Relaxed surfaces of ScCu (Pnma)

Miller indices refer to the conventional cell with roughly a = 6.6 Å, b = 4.2 Å, c = 5.0 Å. A slab's termination, or an adsorbate's site, needn't be the most stable one. Unless it was free, the lattice is the bulk crystal's, which may come from another functional.

A (210) slab (20 Cu and 20 Sc atoms), relaxed in r2SCAN:
40
Lattice="5.0027 0 0 0 10.8227 0 0 0 26.311" pbc="T T F"
Cu 4.287 1.196 7.659
Sc 4.241 4.035 7.686
Cu 3.217 6.608 7.659
Sc 3.263 9.446 7.686
Sc 1.772 1.833 8.329
Sc 0.73 7.244 8.329
Cu 1.773 4.675 8.451
Cu 0.728 10.086 8.451
Cu 3.216 3.215 10.076
Cu 4.288 8.626 10.076
Sc 4.222 0.632 10.255
Sc 3.282 6.043 10.255
Sc 0.75 3.833 10.839
Sc 1.751 9.244 10.839
Cu 1.771 1.269 11.058
Cu 0.731 6.68 11.058
Cu 4.305 5.172 12.662
Cu 3.2 10.583 12.662
Sc 3.248 2.613 12.834
Sc 4.256 8.024 12.834
Sc 0.746 0.355 13.477
Sc 1.755 5.766 13.477
Cu 0.698 3.207 13.649
Cu 1.803 8.618 13.649
Cu 4.272 1.699 15.253
Cu 3.232 7.11 15.253
Sc 4.253 4.546 15.472
Sc 3.251 9.957 15.472
Sc 1.721 2.335 16.056
Sc 0.78 7.747 16.056
Cu 1.787 5.164 16.235
Cu 0.715 10.575 16.235
Cu 3.23 3.704 17.86
Cu 4.274 9.115 17.86
Sc 4.273 1.134 17.982
Sc 3.231 6.546 17.982
Sc 0.761 4.344 18.625
Sc 1.74 9.755 18.625
Cu 1.785 1.771 18.652
Cu 0.716 7.182 18.652
